Relaxed crystal structures

La2YO4Br (P4/mmm), relaxed in r2SCAN:
{"group": "P4/mmm", "cell": {"a": 4.014, "c": 9.368}, "sites": [["Y", "1a", 0, 0, 0], ["La", "2h", 0.5, 0.5, 0.2594], ["O", "4i", 0, 0.5, 0.1453], ["Br", "1b", 0, 0, 0.5]]}

NaYMnO4 (Pbcm), relaxed in r2SCAN:
{"group": "Pbcm", "cell": {"a": 12.14, "b": 5.224, "c": 5.154}, "sites": [["Na", "4d", 0.5895, 0.0044, 0.25], ["Y", "4d", 0.8899, 0.0179, 0.25], ["Mn", "4d", 0.2609, 0.0045, 0.25], ["O", "4d", 0.0705, 0.9575, 0.25], ["O", "4d", 0.4016, 0.0274, 0.25], ["O", "4c", 0.2226, 0.25, 0], ["O", "4c", 0.7588, 0.25, 0]]}

KYMnO4 (Pbcm), relaxed in r2SCAN:
{"group": "Pbcm", "cell": {"a": 12.622, "b": 5.333, "c": 5.267}, "sites": [["K", "4d", 0.5964, 0.0164, 0.25], ["Y", "4d", 0.8951, 0.0214, 0.25], ["Mn", "4d", 0.2428, 0.0047, 0.25], ["O", "4d", 0.0669, 0.9517, 0.25], ["O", "4d", 0.3786, 0.0248, 0.25], ["O", "4c", 0.2077, 0.25, 0], ["O", "4c", 0.7733, 0.25, 0]]}

K3SrCaY3Mn4O16 (P21/m), relaxed in r2SCAN:
{"group": "P2_1/m", "cell": {"a": 10.649, "b": 5.274, "c": 12.368, "beta": 90.08}, "sites": [["K", "2e", 0.0046, 0.25, 0.5974], ["K", "2e", 0.5045, 0.25, 0.5989], ["K", "2e", 0.7543, 0.25, 0.402], ["Sr", "2e", 0.2566, 0.25, 0.3922], ["Y", "2e", 0.0147, 0.25, 0.8938], ["Y", "2e", 0.5073, 0.25, 0.8937], ["Y", "2e", 0.7524, 0.25, 0.1062], ["Ca", "2e", 0.2622, 0.25, 0.1], ["Mn", "2e", 0.0026, 0.25, 0.2422], ["Mn", "2e", 0.5, 0.25, 0.2452], ["Mn", "2e", 0.2515, 0.25, 0.7488], ["Mn", "2e", 0.7516, 0.25, 0.7636], ["O", "2e", 0.9696, 0.25, 0.0677], ["O", "2e", 0.4959, 0.25, 0.0717], ["O", "2e", 0.2356, 0.25, 0.92], ["O", "2e", 0.7229, 0.25, 0.9298], ["O", "2e", 0.0235, 0.25, 0.3822], ["O", "2e", 0.4971, 0.25, 0.3866], ["O", "2e", 0.2568, 0.25, 0.6053], ["O", "2e", 0.7604, 0.25, 0.6197], ["O", "4f", 0.1233, -0.0017, 0.2085], ["O", "4f", 0.6246, -0.0006, 0.2207], ["O", "4f", 0.1257, -0.0018, 0.7674], ["O", "4f", 0.6252, -0.0008, 0.7692]]}

K3SrCaY3Mn4O16 (Pm), relaxed in r2SCAN:
{"group": "Pm", "cell": {"a": 5.327, "b": 5.275, "c": 12.353, "beta": 90.09}, "sites": [["Sr", "1a", 0.5089, 0, 0.393], ["K", "1b", 0.9915, 0.5, 0.4038], ["K", "1a", 0.0091, 0, 0.5998], ["K", "1b", 0.4838, 0.5, 0.5997], ["Ca", "1a", 0.5152, 0, 0.1017], ["Y", "1b", 0.9799, 0.5, 0.1087], ["Y", "1a", 0.0216, 0, 0.8957], ["Y", "1b", 0.4796, 0.5, 0.8953], ["Mn", "1a", 0.0043, 0, 0.2406], ["Mn", "1b", 0.4982, 0.5, 0.2408], ["Mn", "1a", 0.5014, 0, 0.7537], ["Mn", "1b", 0.9938, 0.5, 0.7535], ["O", "1a", 0.9714, 0, 0.0727], ["O", "1b", 0.5481, 0.5, 0.0715], ["O", "1a", 0.027, 0, 0.3846], ["O", "1b", 0.4827, 0.5, 0.3848], ["O", "1a", 0.4574, 0, 0.9219], ["O", "1b", 0.0466, 0.5, 0.9339], ["O", "1a", 0.5168, 0, 0.6098], ["O", "1b", 0.9746, 0.5, 0.6153], ["O", "2c", 0.2504, 0.2519, 0.2166], ["O", "2c", 0.7501, 0.2484, 0.2353], ["O", "2c", 0.2478, 0.2512, 0.7697], ["O", "2c", 0.7498, 0.2505, 0.7877]]}

K3SrCaY3Mn4O16 (Cm), relaxed in r2SCAN:
{"group": "Cm", "cell": {"a": 7.513, "b": 7.507, "c": 12.335, "beta": 90.13}, "sites": [["Sr", "2a", 0.0081, 0, 0.393], ["K", "2a", 0.495, 0, 0.4038], ["K", "4b", 0.2477, 0.2598, 0.5996], ["Ca", "2a", 0.0134, 0, 0.1017], ["Y", "2a", 0.4831, 0, 0.1086], ["Y", "4b", 0.2512, 0.2684, 0.8955], ["Mn", "4b", 0.2521, 0.2526, 0.2404], ["Mn", "2a", 0.0019, 0, 0.754], ["Mn", "2a", 0.4955, 0, 0.7537], ["O", "4b", 0.2602, 0.2181, 0.0718], ["O", "4b", 0.2551, 0.2674, 0.3845], ["O", "2a", 0.965, 0, 0.9222], ["O", "2a", 0.5408, 0, 0.9345], ["O", "2a", 0.014, 0, 0.61], ["O", "2a", 0.4803, 0, 0.6154], ["O", "2a", 0.2496, 0, 0.2409], ["O", "2a", 0.7495, 0, 0.2109], ["O", "4b", 0.0029, 0.2497, 0.2257], ["O", "2a", 0.2505, 0, 0.7931], ["O", "2a", 0.7485, 0, 0.7635], ["O", "4b", 0, 0.251, 0.7794]]}

K3SrCaY3Mn4O16 (P21), relaxed in r2SCAN:
{"group": "P2_1", "cell": {"a": 10.621, "b": 5.308, "c": 12.349, "beta": 90.07}, "sites": [["K", "2a", 0.0033, 0.2593, 0.5976], ["K", "2a", 0.5038, 0.259, 0.5986], ["K", "2a", 0.753, 0.2422, 0.4022], ["Sr", "2a", 0.2549, 0.2438, 0.392], ["Y", "2a", 0.0129, 0.2685, 0.8937], ["Y", "2a", 0.5065, 0.2679, 0.8937], ["Y", "2a", 0.7516, 0.231, 0.1058], ["Ca", "2a", 0.2603, 0.2387, 0.1002], ["Mn", "2a", 0.002, 0.254, 0.2422], ["Mn", "2a", 0.4998, 0.2531, 0.2449], ["Mn", "2a", 0.2515, 0.2478, 0.7493], ["Mn", "2a", 0.7513, 0.248, 0.7638], ["O", "2a", 0.9728, 0.2124, 0.0673], ["O", "2a", 0.499, 0.2091, 0.0706], ["O", "2a", 0.2382, 0.284, 0.9202], ["O", "2a", 0.7265, 0.2752, 0.9297], ["O", "2a", 0.0209, 0.2662, 0.3824], ["O", "2a", 0.495, 0.2666, 0.3862], ["O", "2a", 0.2553, 0.2349, 0.6057], ["O", "2a", 0.7584, 0.2329, 0.6197], ["O", "2a", 0.1227, 0.5031, 0.2042], ["O", "2a", 0.1242, 1.0004, 0.2168], ["O", "2a", 0.6246, 0.5002, 0.2144], ["O", "2a", 0.6244, 0.9993, 0.2288], ["O", "2a", 0.1255, 0.5021, 0.7612], ["O", "2a", 0.1261, 0.9988, 0.7768], ["O", "2a", 0.6261, 0.5026, 0.7635], ["O", "2a", 0.6241, 1.0002, 0.7784]]}

K2Y2PtTiO8 (P21), relaxed in PBEsol:
{"group": "P2_1", "cell": {"a": 5.478, "b": 5.491, "c": 12.617, "beta": 89.9}, "sites": [["K", "2a", 0.0148, 0.262, 0.5983], ["K", "2a", 0.5145, 0.232, 0.4126], ["Y", "2a", 0.0208, 0.2805, 0.8974], ["Y", "2a", 0.5332, 0.2266, 0.1049], ["Ti", "2a", 0.0091, 0.258, 0.2482], ["Pt", "2a", 0.5008, 0.2486, 0.774], ["O", "2a", 0.9344, 0.1838, 0.057], ["O", "2a", 0.4446, 0.306, 0.9393], ["O", "2a", 0.0288, 0.2772, 0.3829], ["O", "2a", 0.5272, 0.2199, 0.6189], ["O", "2a", 0.2485, 0.4944, 0.1886], ["O", "2a", 0.2465, 0.007, 0.2096], ["O", "2a", 0.7526, 0.0091, 0.2384], ["O", "2a", 0.7606, 0.4987, 0.2091]]}

K3SrCaY3Mn4O16 (P-1), relaxed in r2SCAN:
{"group": "P-1", "cell": {"a": 7.5, "b": 7.499, "c": 12.38, "alpha": 90.02, "beta": 89.99, "gamma": 89.55}, "sites": [["Sr", "2i", 0.8818, 0.1325, 0.3929], ["K", "2i", 0.382, 0.6256, 0.4009], ["K", "2i", 0.3743, 0.1202, 0.4022], ["K", "2i", 0.8685, 0.6192, 0.4011], ["Ca", "2i", 0.885, 0.1332, 0.101], ["Y", "2i", 0.3819, 0.6317, 0.1048], ["Y", "2i", 0.3665, 0.1109, 0.1065], ["Y", "2i", 0.8672, 0.6126, 0.1059], ["Mn", "2i", 0.1271, 0.3747, 0.244], ["Mn", "2i", 0.6296, 0.8771, 0.2439], ["Mn", "2i", 0.1247, 0.8729, 0.2455], ["Mn", "2i", 0.6249, 0.3719, 0.2423], ["O", "2i", 0.1154, 0.3679, 0.0703], ["O", "2i", 0.5977, 0.8528, 0.069], ["O", "2i", 0.159, 0.881, 0.0785], ["O", "2i", 0.6366, 0.4064, 0.072], ["O", "2i", 0.1248, 0.3723, 0.3852], ["O", "2i", 0.6491, 0.8959, 0.3838], ["O", "2i", 0.1066, 0.8774, 0.3911], ["O", "2i", 0.628, 0.3551, 0.3837], ["O", "2i", 0.8758, 0.3729, 0.2281], ["O", "2i", 0.1251, 0.1235, 0.2292], ["O", "2i", 0.3755, 0.3728, 0.2159], ["O", "2i", 0.1258, 0.6233, 0.2194], ["O", "2i", 0.3775, 0.8735, 0.2358], ["O", "2i", 0.6256, 0.6255, 0.2314], ["O", "2i", 0.8767, 0.872, 0.2121], ["O", "2i", 0.6247, 0.1244, 0.2113]]}

K2NaSrCaY3Mn4O16 (P1), relaxed in r2SCAN:
{"group": "P1", "cell": {"a": 7.455, "b": 7.463, "c": 12.303, "alpha": 89.79, "beta": 89.77, "gamma": 90.04}, "sites": [["Sr", "1a", 0.8792, 0.1222, 0.3969], ["Sr", "1a", 0.1296, 0.868, 0.6031], ["K", "1a", 0.383, 0.6204, 0.4035], ["K", "1a", 0.8624, 0.6214, 0.403], ["K", "1a", 0.6225, 0.3747, 0.5962], ["K", "1a", 0.1306, 0.3827, 0.5982], ["Na", "1a", 0.3755, 0.1211, 0.3973], ["Na", "1a", 0.6221, 0.8844, 0.6023], ["Ca", "1a", 0.8901, 0.1232, 0.1023], ["Ca", "1a", 0.1248, 0.8615, 0.8981], ["Y", "1a", 0.3831, 0.6238, 0.105], ["Y", "1a", 0.3572, 0.1229, 0.1063], ["Y", "1a", 0.8593, 0.6232, 0.1078], ["Y", "1a", 0.6269, 0.3666, 0.8945], ["Y", "1a", 0.6261, 0.8966, 0.894], ["Y", "1a", 0.1242, 0.39, 0.8923], ["Mn", "1a", 0.1246, 0.3728, 0.2478], ["Mn", "1a", 0.6229, 0.8776, 0.2488], ["Mn", "1a", 0.1253, 0.872, 0.2486], ["Mn", "1a", 0.6227, 0.3676, 0.2446], ["Mn", "1a", 0.8721, 0.6305, 0.7533], ["Mn", "1a", 0.3746, 0.125, 0.75], ["Mn", "1a", 0.8771, 0.1255, 0.7512], ["Mn", "1a", 0.3799, 0.6302, 0.7558], ["O", "1a", 0.137, 0.3512, 0.0702], ["O", "1a", 0.6223, 0.836, 0.0693], ["O", "1a", 0.1382, 0.8882, 0.0798], ["O", "1a", 0.6221, 0.4127, 0.0727], ["O", "1a", 0.1208, 0.3681, 0.3896], ["O", "1a", 0.6236, 0.9038, 0.3903], ["O", "1a", 0.1215, 0.8763, 0.3953], ["O", "1a", 0.623, 0.3391, 0.3858], ["O", "1a", 0.8745, 0.372, 0.2246], ["O", "1a", 0.1251, 0.1222, 0.2364], ["O", "1a", 0.3739, 0.3723, 0.2237], ["O", "1a", 0.1233, 0.6215, 0.2192], ["O", "1a", 0.3757, 0.8729, 0.2272], ["O", "1a", 0.6227, 0.6236, 0.2394], ["O", "1a", 0.8741, 0.8731, 0.2275], ["O", "1a", 0.6212, 0.1221, 0.208], ["O", "1a", 0.8991, 0.6059, 0.9302], ["O", "1a", 0.4141, 0.1329, 0.9306], ["O", "1a", 0.842, 0.136, 0.9208], ["O", "1a", 0.3517, 0.6082, 0.9269], ["O", "1a", 0.8615, 0.6511, 0.6123], ["O", "1a", 0.3625, 0.1082, 0.6081], ["O", "1a", 0.891, 0.1083, 0.6055], ["O", "1a", 0.3921, 0.6504, 0.614], ["O", "1a", 0.1256, 0.6281, 0.7617], ["O", "1a", 0.876, 0.877, 0.7806], ["O", "1a", 0.6265, 0.6307, 0.7898], ["O", "1a", 0.8735, 0.3773, 0.7675], ["O", "1a", 0.6255, 0.1239, 0.7592], ["O", "1a", 0.3787, 0.3756, 0.7703], ["O", "1a", 0.1267, 0.129, 0.7831], ["O", "1a", 0.3764, 0.878, 0.7816]]}

K2NaSrCaY3Mn4O16 (P-1), relaxed in r2SCAN:
{"group": "P-1", "cell": {"a": 7.45, "b": 7.474, "c": 12.125, "alpha": 89.7, "beta": 89.92, "gamma": 89.95}, "sites": [["Sr", "2i", 0.8771, 0.1246, 0.3906], ["K", "2i", 0.3769, 0.6162, 0.404], ["Ca", "2i", 0.3729, 0.1138, 0.3937], ["K", "2i", 0.8733, 0.6168, 0.4023], ["Na", "2i", 0.8813, 0.1282, 0.0998], ["Y", "2i", 0.374, 0.6204, 0.105], ["Y", "2i", 0.3688, 0.1, 0.1038], ["Y", "2i", 0.8766, 0.6095, 0.1083], ["Mn", "2i", 0.1263, 0.3654, 0.243], ["Mn", "2i", 0.6266, 0.8716, 0.248], ["Mn", "2i", 0.1248, 0.8692, 0.2459], ["Mn", "2i", 0.6242, 0.3652, 0.241], ["O", "2i", 0.1207, 0.3978, 0.0739], ["O", "2i", 0.5926, 0.8503, 0.0745], ["O", "2i", 0.1611, 0.8539, 0.0847], ["O", "2i", 0.6319, 0.4144, 0.0763], ["O", "2i", 0.1423, 0.3376, 0.3893], ["O", "2i", 0.6284, 0.9008, 0.3989], ["O", "2i", 0.1225, 0.8955, 0.3986], ["O", "2i", 0.6076, 0.3322, 0.387], ["O", "2i", 0.8755, 0.3775, 0.2382], ["O", "2i", 0.1232, 0.1189, 0.2196], ["O", "2i", 0.375, 0.3549, 0.2174], ["O", "2i", 0.1348, 0.6184, 0.2393], ["O", "2i", 0.3773, 0.887, 0.2468], ["O", "2i", 0.6156, 0.6224, 0.2414], ["O", "2i", 0.8751, 0.859, 0.2266], ["O", "2i", 0.6265, 0.1192, 0.2123]]}

K2NaSrCaY3Mn4O16 (P-1), relaxed in r2SCAN:
{"group": "P-1", "cell": {"a": 7.47, "b": 7.472, "c": 12.279, "alpha": 90.28, "beta": 89.78, "gamma": 89.42}, "sites": [["Sr", "2i", 0.8786, 0.138, 0.3968], ["Na", "2i", 0.3796, 0.6145, 0.3935], ["K", "2i", 0.3735, 0.1228, 0.404], ["K", "2i", 0.8654, 0.621, 0.403], ["Ca", "2i", 0.8837, 0.1339, 0.1027], ["Y", "2i", 0.3813, 0.6335, 0.105], ["Y", "2i", 0.3662, 0.1111, 0.1076], ["Y", "2i", 0.8661, 0.6131, 0.1068], ["Mn", "2i", 0.127, 0.3779, 0.246], ["Mn", "2i", 0.6279, 0.8785, 0.2473], ["Mn", "2i", 0.1242, 0.8738, 0.2482], ["Mn", "2i", 0.6221, 0.3755, 0.2471], ["O", "2i", 0.1129, 0.3665, 0.0708], ["O", "2i", 0.5972, 0.8542, 0.0695], ["O", "2i", 0.1592, 0.8837, 0.0789], ["O", "2i", 0.6377, 0.406, 0.0731], ["O", "2i", 0.1321, 0.3842, 0.3876], ["O", "2i", 0.647, 0.8972, 0.3875], ["O", "2i", 0.1082, 0.875, 0.3947], ["O", "2i", 0.6187, 0.3659, 0.3906], ["O", "2i", 0.8739, 0.3748, 0.2333], ["O", "2i", 0.1242, 0.1253, 0.2335], ["O", "2i", 0.3744, 0.3756, 0.2167], ["O", "2i", 0.1246, 0.6251, 0.2192], ["O", "2i", 0.3761, 0.8719, 0.239], ["O", "2i", 0.622, 0.627, 0.2342], ["O", "2i", 0.8753, 0.873, 0.2148], ["O", "2i", 0.6226, 0.1264, 0.2162]]}

K2NaSrCaY3Mn4O16 (P21/m), relaxed in r2SCAN:
{"group": "P2_1/m", "cell": {"a": 5.298, "b": 5.248, "c": 24.644, "beta": 90.08}, "sites": [["Sr", "2e", 0.5077, 0.25, 0.4499], ["Na", "2e", 1.0023, 0.75, 0.4514], ["K", "2e", 0.0165, 0.25, 0.0497], ["K", "2e", 0.4836, 0.75, 0.049], ["Ca", "2e", 0.5169, 0.25, 0.3075], ["Y", "2e", 0.9851, 0.75, 0.311], ["Y", "2e", 0.0238, 0.25, 0.2039], ["Y", "2e", 0.4816, 0.75, 0.2035], ["Mn", "2e", 0.0056, 0.25, 0.3784], ["Mn", "2e", 0.5012, 0.75, 0.3775], ["Mn", "2e", 0.5055, 0.25, 0.1331], ["Mn", "2e", 0.9958, 0.75, 0.1313], ["O", "2e", 0.9735, 0.25, 0.2945], ["O", "2e", 0.5477, 0.75, 0.2944], ["O", "2e", 0.0244, 0.25, 0.4511], ["O", "2e", 0.4773, 0.75, 0.4513], ["O", "2e", 0.4589, 0.25, 0.2188], ["O", "2e", 0.0485, 0.75, 0.2246], ["O", "2e", 0.5242, 0.25, 0.0631], ["O", "2e", 0.9759, 0.75, 0.0619], ["O", "4f", 0.2537, 0.5016, 0.3667], ["O", "4f", 0.7555, 0.5018, 0.3762], ["O", "4f", 0.2495, 0.5019, 0.1409], ["O", "4f", 0.7528, 0.5013, 0.1503]]}
